Relaxed surfaces of PtMg15O16 (P42/mmc)

Miller indices refer to the conventional cell with roughly a = 7.4 Å, c = 10.5 Å. A slab's termination, or an adsorbate's site, needn't be the most stable one. Unless it was free, the lattice is the bulk crystal's, which may come from another functional.

A (101) slab (60 Mg, 64 O and 4 Pt atoms), relaxed in r2SCAN with the first 50 atoms held:
128
Lattice="7.6637 0 0 0 13.1582 0 0 0 27.258" pbc="T T F"
O 0 2.346 11.232
O 0 8.934 11.223
O 1.514 5.373 11.53
O 6.15 5.373 11.53
O 1.509 11.924 11.51
O 6.155 11.924 11.51
O 3.832 1.856 11.862
O 3.832 8.453 11.943
Mg 1.958 3.198 12.277
Mg 5.706 3.198 12.277
Mg 0 6.463 12.311
Mg 3.832 6.463 12.311
Mg 1.958 9.728 12.345
Mg 5.706 9.728 12.345
Mg 0 13.042 12.311
Mg 3.832 13.042 12.311
O 3.832 4.472 12.679
O 3.832 11.07 12.76
O 1.509 1.001 13.112
O 6.155 1.001 13.112
O 1.514 7.553 13.092
O 6.15 7.553 13.092
O 0 3.992 13.399
O 0 10.58 13.39
Mg 3.832 2.03 13.849
Mg 0 8.609 13.849
Mg 0 2.057 13.868
Mg 2.02 5.352 13.862
Mg 5.644 5.352 13.862
Mg 3.832 8.637 13.868
Mg 1.924 11.866 13.953
Mg 5.74 11.866 13.953
O 3.832 0.092 14.323
O 3.832 6.755 14.314
O 2.311 3.115 14.626
O 5.353 3.115 14.626
O 2.373 9.669 14.608
O 5.29 9.669 14.608
O 0 6.227 15
O 0 12.812 14.989
Mg 0 4.231 15.426
Pt 3.832 4.231 15.426
Mg 1.958 7.545 15.392
Mg 5.706 7.545 15.392
Pt 0 10.81 15.426
Mg 3.832 10.81 15.426
Mg 1.958 0.917 15.46
Mg 5.706 0.917 15.46
O 0 2.235 15.851
O 0 8.808 15.863
Mg 3.832 12.068 5.852
O 2.513 0.166 6.441
O 5.15 0.166 6.441
O 3.832 3.354 6.637
O 3.832 10.42 6.842
Mg 2.278 2.183 6.877
Mg 5.386 2.183 6.877
O 0 1.738 7.151
O 0 9.032 7.293
Mg 3.832 5.135 7.529
Mg 1.948 9.707 7.53
Mg 5.716 9.707 7.53
Mg 1.194 0.112 7.76
Mg 6.47 0.112 7.76
Mg 0 7.186 7.851
O 2.355 6.484 8.035
O 5.309 6.484 8.035
Mg 3.832 0.089 8.159
O 2.477 1.364 8.781
O 5.186 1.364 8.781
Pt 3.832 7.815 8.754
O 0 4.281 9.137
Pt 0 2.254 9.221
O 0 0.101 9.395
O 3.832 4.391 9.386
O 2.462 9.26 9.412
O 5.201 9.26 9.412
Mg 1.869 5.208 9.515
Mg 5.794 5.208 9.515
O 0 6.819 9.706
Mg 3.832 2.492 9.757
O 3.832 12.496 10.029
Mg 1.971 0.275 10.38
Mg 5.692 0.275 10.38
Mg 1.47 7.893 10.436
Mg 6.194 7.893 10.436
Mg 3.832 10.529 10.394
Mg 0 10.927 10.642
Mg 0 4.279 11.122
O 2.287 12.099 16.023
O 5.377 12.099 16.023
O 2.242 5.354 16.259
O 5.422 5.354 16.259
O 3.832 8.21 16.394
O 3.832 1.51 16.606
Mg 3.832 6.397 16.711
Mg 3.832 12.778 17.112
Mg 0 13.114 17.123
O 0 11.171 17.442
Mg 2.437 2.579 17.587
Mg 5.227 2.579 17.587
Mg 0 7.912 17.831
Mg 1.931 10.782 17.904
Mg 5.732 10.782 17.904
O 3.832 10.88 17.869
O 1.456 0.954 18.046
O 6.208 0.954 18.046
O 3.832 3.819 18.245
Mg 3.832 8.627 18.328
Mg 2.216 5.3 18.388
Mg 5.448 5.3 18.388
O 1.547 8.932 18.534
O 6.116 8.932 18.534
O 0 6.011 18.56
O 3.832 6.492 18.649
Mg 0 1.997 19.088
O 1.526 3.539 19.346
O 6.138 3.539 19.346
Mg 0 10.041 19.336
Mg 2.065 0.225 19.791
Mg 5.599 0.225 19.791
Mg 0 4.589 19.775
Mg 3.832 2.972 19.949
O 1.45 11.506 19.892
O 6.214 11.506 19.892
O 3.832 1.074 20.068
O 0 0.855 20.642
Mg 0 12.174 20.892

A (112) slab (90 Mg, 96 O and 6 Pt atoms), relaxed in r2SCAN with the first 88 atoms held:
192
Lattice="10.838 0 0 0 15.2272 0 0 0 25.7394" pbc="T T F"
O 1.639 2.008 10.77
O 7.053 2.027 10.796
O 3.78 9.622 10.77
O 9.204 9.641 10.796
Mg 2.71 3.683 10.943
Mg 5.419 3.748 10.925
Mg 8.05 7.561 10.919
Mg 2.71 11.296 10.943
Mg 0 11.362 10.925
Mg 8.207 15.175 10.919
Mg 0 3.664 11.008
Mg 8.129 3.73 10.99
Mg 0 7.513 10.966
Mg 2.788 7.465 11.014
Mg 5.419 7.513 10.966
Mg 5.419 11.278 11.008
Mg 8.129 11.344 10.99
Mg 0 15.127 10.966
Mg 2.631 15.079 11.014
Mg 5.419 15.127 10.966
O 1.634 5.386 11.137
O 3.785 12.999 11.137
O 4.352 1.625 11.196
O 9.807 1.62 11.241
O 7.058 5.404 11.163
O 1.067 9.238 11.196
O 6.45 9.233 11.241
O 9.199 13.018 11.163
O 3.785 3.855 12.648
O 1.634 11.468 12.648
O 6.486 0.106 12.694
O 1.031 0.152 12.69
O 9.199 3.881 12.667
O 9.771 7.72 12.694
O 4.388 7.765 12.69
O 7.058 11.494 12.667
Mg 5.351 5.641 12.814
Mg 0.068 13.254 12.814
Mg 0 1.778 12.87
Mg 2.65 1.778 12.87
Mg 5.419 1.778 12.87
Mg 8.188 1.778 12.87
Mg 0.068 5.529 12.925
Pt 2.71 5.585 12.87
Mg 8.129 5.585 12.87
Mg 0 9.392 12.87
Mg 2.769 9.392 12.87
Mg 5.419 9.392 12.87
Mg 8.069 9.392 12.87
Mg 5.351 13.142 12.925
Pt 2.71 13.198 12.87
Mg 8.129 13.198 12.87
O 1.031 3.404 13.049
O 6.486 3.45 13.045
O 4.388 11.018 13.049
O 9.771 11.063 13.045
O 1.634 7.315 13.091
O 7.058 7.289 13.072
O 3.785 14.928 13.091
O 9.199 14.902 13.072
O 4.352 1.931 14.544
O 9.807 1.936 14.498
O 1.067 9.545 14.544
O 6.45 9.55 14.498
O 3.785 5.784 14.602
O 9.199 5.765 14.576
O 1.634 13.397 14.602
O 7.058 13.379 14.576
Mg 2.631 3.704 14.725
Mg 8.129 7.439 14.749
Mg 5.419 7.505 14.731
Mg 2.788 11.318 14.725
Mg 0 15.119 14.731
Mg 8.129 15.053 14.749
Mg 8.207 3.608 14.821
Mg 0 3.656 14.773
Mg 5.419 3.656 14.773
Mg 0 7.421 14.814
Mg 2.71 7.487 14.797
Mg 8.05 11.222 14.821
Mg 0 11.27 14.773
Mg 5.419 11.27 14.773
Mg 5.419 15.035 14.814
Mg 2.71 15.1 14.797
O 7.053 1.529 14.943
O 9.204 9.142 14.943
O 1.639 1.547 14.97
O 3.78 9.161 14.97
O 7.303 1.559 6.851
O 7.886 10.124 6.946
Mg 8.733 11.882 6.9
Mg 7.359 3.527 6.975
O 8.563 4.977 7.13
Mg 3.699 8.183 7.076
O 10.545 12.213 7.087
O 7.295 13.13 7.239
Mg 0.743 10.668 7.433
Mg 3.597 15.177 7.406
O 2.808 1.656 7.451
O 3.942 6.388 7.518
O 5.187 9.41 7.461
Mg 6.195 11.171 7.527
O 1.997 14.165 7.534
Mg 8.092 14.985 7.512
Mg 0.998 0.723 7.609
O 2.404 9.555 7.579
O 0.17 2.475 7.678
Mg 1.956 3.406 7.715
Mg 10.206 4.23 7.725
O 0.993 5.231 7.805
Mg 6.85 8.54 7.861
O 10.526 9.066 8.193
Mg 0.022 7.004 8.327
Mg 0.357 13.454 8.418
O 10.036 15.198 8.517
Mg 3.9 10.271 8.646
O 4.647 12.075 8.635
Mg 5.276 5.678 8.697
O 6.45 3.936 8.774
Pt 8.768 9.964 8.818
Pt 6.908 1.858 8.857
Mg 2.608 5.784 8.856
Mg 8.088 5.55 8.988
Mg 9.732 1.899 9.092
O 3.357 3.813 9.15
O 6.723 7.043 9.058
Mg 3.021 13.25 9.124
Mg 6.436 13.193 9.101
Mg 3.637 1.831 9.295
Mg 1.397 9.263 9.303
O 7.13 11.183 9.327
O 3.999 15.048 9.329
O 7.151 15.127 9.261
O 1.439 11.373 9.416
O 1.593 7.369 9.477
O 9.491 3.854 9.612
O 9.517 6.698 9.834
O 1.246 13.945 10.191
O 4.275 6.073 10.415
O 6.294 13.301 11.049
O 6.294 5.482 14.69
O 4.275 12.71 15.324
O 1.246 4.838 15.548
O 9.517 12.085 15.906
O 9.491 14.929 16.128
O 1.439 7.41 16.323
O 1.593 11.414 16.262
Mg 3.637 1.725 16.444
O 3.999 3.735 16.41
O 7.13 7.6 16.412
Mg 1.397 9.52 16.437
O 7.151 3.656 16.479
Mg 9.732 1.657 16.648
Mg 3.021 5.533 16.616
Mg 6.436 5.59 16.638
O 3.357 14.97 16.589
O 6.723 11.74 16.682
Mg 8.088 13.233 16.751
Pt 6.908 1.698 16.882
Pt 8.768 8.819 16.922
Mg 2.608 12.999 16.884
Mg 5.276 13.105 17.042
O 6.45 14.847 16.966
O 4.647 6.708 17.105
Mg 3.9 8.512 17.093
O 10.036 3.585 17.223
Mg 0.357 5.329 17.322
Mg 0.022 11.779 17.413
O 10.526 9.717 17.546
Mg 6.85 10.243 17.878
O 0.993 13.552 17.935
Mg 1.956 0.15 18.025
Mg 10.206 14.553 18.015
O 0.17 1.08 18.061
Mg 0.998 2.832 18.131
Mg 8.092 3.798 18.228
O 1.997 4.618 18.205
Mg 6.195 7.613 18.212
O 2.404 9.228 18.16
O 3.942 12.395 18.222
O 2.808 1.899 18.289
Mg 3.597 3.606 18.333
Mg 0.743 8.115 18.307
O 5.187 9.373 18.279
O 7.295 5.653 18.501
O 8.563 13.806 18.61
O 10.545 6.57 18.652
Mg 3.699 10.6 18.664
Mg 7.359 0.029 18.764
Mg 8.733 6.901 18.839
O 7.886 8.659 18.793
O 7.303 1.997 18.889

A (001) slab (30 Mg, 32 O and 2 Pt atoms), relaxed in r2SCAN with the first 24 atoms held:
64
Lattice="7.6637 0 0 0 7.6637 0 0 0 25.0161" pbc="T T F"
O 2.311 0 11.207
O 5.353 0 11.207
O 0 1.509 11.209
O 3.832 2.373 11.238
O 1.514 3.832 11.175
O 6.15 3.832 11.175
O 3.832 5.29 11.238
O 0 6.155 11.209
Mg 0 0 12.508
Mg 3.832 0 12.542
Mg 1.958 1.958 12.508
Mg 5.706 1.958 12.508
Mg 0 3.832 12.474
Mg 3.832 3.832 12.508
Mg 1.958 5.706 12.508
Mg 5.706 5.706 12.508
O 1.509 0 13.807
O 6.155 0 13.807
O 3.832 1.514 13.841
O 0 2.311 13.809
O 2.373 3.832 13.778
O 5.29 3.832 13.778
O 0 5.353 13.809
O 3.832 6.15 13.841
O 5.773 3.509 6.52
O 1.891 4.155 6.52
Mg 3.832 3.832 6.92
Mg 0 3.832 6.989
Mg 5.762 1.884 7.556
Mg 1.902 5.779 7.556
O 0.049 2.354 8.416
O 3.918 2.458 8.356
O 3.745 5.205 8.356
O 7.615 5.31 8.416
Mg 2.032 1.754 8.564
Mg 5.632 5.91 8.564
O 5.756 0.225 8.659
O 1.908 7.439 8.659
Mg 0 0 9.828
Pt 3.832 0 9.83
Mg 0 3.832 9.894
Mg 3.832 3.832 9.918
Mg 5.606 1.781 10.178
Mg 2.058 5.883 10.178
Mg 1.913 2.201 14.873
Mg 5.75 5.463 14.873
Mg 0 0 15.074
Mg 3.832 0 15.124
Pt 0 3.832 15.216
Mg 3.832 3.832 15.199
O 0.057 1.538 16.52
Mg 5.742 2.175 16.525
O 2.281 3.582 16.528
O 5.383 4.082 16.528
Mg 1.921 5.488 16.525
O 7.607 6.125 16.52
O 3.909 1.403 16.654
O 3.754 6.261 16.654
Mg 2.072 1.972 17.503
Mg 5.592 5.691 17.503
Mg 0 0 17.971
Mg 3.832 0 18.041
O 1.889 0.308 18.444
O 5.775 7.356 18.444

A (201) slab (90 Mg, 96 O and 6 Pt atoms), relaxed in r2SCAN with the first 70 atoms held:
192
Lattice="7.6637 0 0 0 22.7234 0 0 0 24.7585" pbc="T T F"
O 3.832 22.261 10.346
O 0 10.855 10.384
O 2.373 5.064 10.777
O 5.29 5.064 10.777
O 1.509 16.398 10.767
O 6.155 16.398 10.767
Mg 1.958 0.593 11.166
Mg 5.706 0.593 11.166
Mg 0 6.291 11.217
Mg 3.832 6.26 11.205
O 3.832 10.591 11.208
Mg 1.958 11.927 11.245
Mg 5.706 11.927 11.245
Mg 0 17.621 11.205
Mg 3.832 17.59 11.194
O 0 21.942 11.151
O 0 1.937 11.273
O 3.832 13.331 11.276
O 2.311 18.846 11.644
O 5.353 18.846 11.644
O 1.514 7.514 11.655
O 6.15 7.514 11.655
O 3.832 1.698 12.034
Mg 1.924 3.131 12.01
Mg 5.74 3.131 12.01
O 0 13.032 12.016
Mg 0 8.777 12.107
Mg 3.832 8.777 12.107
Mg 0 20.139 12.107
Pt 3.832 20.139 12.107
O 0 4.522 12.199
Mg 1.924 14.423 12.205
Mg 5.74 14.423 12.205
O 3.832 15.856 12.181
O 1.514 10.04 12.56
O 6.15 10.04 12.56
O 2.311 21.431 12.57
O 5.353 21.431 12.57
O 3.832 4.223 12.938
O 0 15.617 12.942
Mg 1.958 5.628 12.97
Mg 5.706 5.628 12.97
O 3.832 6.964 13.007
Mg 0 11.263 12.998
Mg 3.832 11.294 13.009
Mg 1.958 16.961 13.048
Mg 5.706 16.961 13.048
Mg 0 22.656 13.009
Mg 3.832 22.688 13.021
O 0 18.336 13.064
O 1.509 1.156 13.447
O 6.155 1.156 13.447
O 2.373 12.49 13.438
O 5.29 12.49 13.438
O 0 6.699 13.831
Mg 0 2.45 13.911
Mg 3.832 2.45 13.911
Mg 2.02 8.134 13.904
Mg 5.644 8.134 13.904
Pt 0 13.812 13.911
Mg 3.832 13.812 13.911
O 3.832 18.017 13.868
Mg 2.02 19.49 13.918
Mg 5.644 19.49 13.918
O 3.832 9.607 13.954
O 0 20.924 13.991
O 1.509 3.744 14.375
O 6.155 3.744 14.375
O 2.373 15.133 14.384
O 5.29 15.133 14.384
Mg 3.832 0.46 6.55
O 0 8.603 6.635
O 3.832 8.684 6.65
Mg 1.902 8.469 6.755
Mg 5.761 8.469 6.755
O 1.992 17.853 6.751
O 5.671 17.853 6.751
Mg 3.832 6.431 7.14
O 1.906 6.515 7.164
O 5.758 6.515 7.164
Mg 3.832 18.221 7.23
O 3.832 21.486 7.15
Mg 0 6.691 7.319
O 3.832 2.088 7.437
Mg 0 18.866 7.369
Mg 1.396 16.347 7.636
Mg 6.268 16.347 7.636
O 0 12.177 7.727
O 0 14.868 7.676
Mg 1.541 13.383 7.834
Mg 6.123 13.383 7.834
Pt 3.832 10.353 7.983
Mg 1.934 2.401 8.129
Mg 5.73 2.401 8.129
Mg 0 10.265 8.151
O 0 2.899 8.274
O 2.599 11.785 8.272
O 5.065 11.785 8.272
O 3.832 14.643 8.277
O 3.832 4.956 8.436
O 1.936 9.412 8.404
O 5.728 9.412 8.404
O 1.406 20.045 8.389
O 6.258 20.045 8.389
O 1.638 0.466 8.524
O 6.026 0.466 8.524
Mg 2.508 21.502 8.513
Mg 5.156 21.502 8.513
O 0 17.307 8.662
Mg 1.99 5.574 8.953
Mg 5.674 5.574 8.953
O 0 5.755 9.223
Mg 0 1.088 9.327
Mg 3.832 12.944 9.299
O 3.832 17.861 9.262
Mg 3.832 1.22 9.417
Mg 0 20.824 9.462
Mg 1.8 18.534 9.586
Mg 5.863 18.534 9.586
Mg 0 12.562 9.667
O 1.554 13.632 9.937
O 6.11 13.632 9.937
Mg 0 15.306 9.925
O 2.415 2.429 10.04
O 5.249 2.429 10.04
Mg 3.832 3.831 10.12
Mg 3.832 15.326 10.133
Pt 0 3.767 10.189
Mg 2.213 9.044 10.236
Mg 5.45 9.044 10.236
O 3.832 7.974 10.302
O 0 19.245 10.446
O 0 9.387 14.536
Mg 1.778 10.8 14.607
Mg 5.886 10.8 14.607
Mg 2.048 22.266 14.73
Mg 5.616 22.266 14.73
O 3.832 20.522 14.799
O 3.832 0.527 14.905
Mg 0 17.407 14.936
Mg 3.832 4.745 14.973
O 0 11.881 14.957
Mg 3.832 16.245 15.02
Mg 0 4.991 15.378
Mg 0 7.792 15.49
Mg 1.94 13.64 15.585
Mg 5.724 13.64 15.585
O 1.53 18.48 15.613
O 6.133 18.48 15.613
O 0 1.531 15.679
O 2.275 7.909 15.842
O 5.388 7.909 15.842
Mg 3.832 9.137 15.853
O 3.832 13.678 15.927
Mg 3.832 18.969 15.947
O 3.832 3.208 16.022
Mg 0 20.245 15.96
Mg 1.666 2.534 16.139
Mg 5.998 2.534 16.139
O 3.832 10.912 16.269
O 1.445 21.596 16.483
O 6.219 21.596 16.483
O 3.832 17.049 16.837
Mg 3.832 0.241 16.858
Mg 0 0.217 17.013
O 0 3.759 16.963
O 0 6.654 16.962
O 0 16.216 17.077
Mg 1.808 17.188 17.062
Mg 5.856 17.188 17.062
Pt 3.832 7.069 17.205
Mg 0 11.476 17.161
Mg 3.832 12.455 17.315
O 1.458 12.941 17.386
O 6.206 12.941 17.386
O 2.329 1.355 17.583
O 5.335 1.355 17.583
O 0 9.491 17.609
Mg 0 14.253 17.551
Mg 1.31 7.983 17.666
Mg 6.354 7.983 17.666
O 3.832 19.902 17.8
Mg 1.906 20.333 17.842
Mg 5.758 20.333 17.842
Mg 3.832 2.536 18.013
O 0 19.637 17.98
O 2.491 6.858 18.628
O 5.173 6.858 18.628
Pt 0 3.639 18.844
Mg 2.203 5.022 18.978
Mg 5.461 5.022 18.978
O 3.832 4.083 19.12
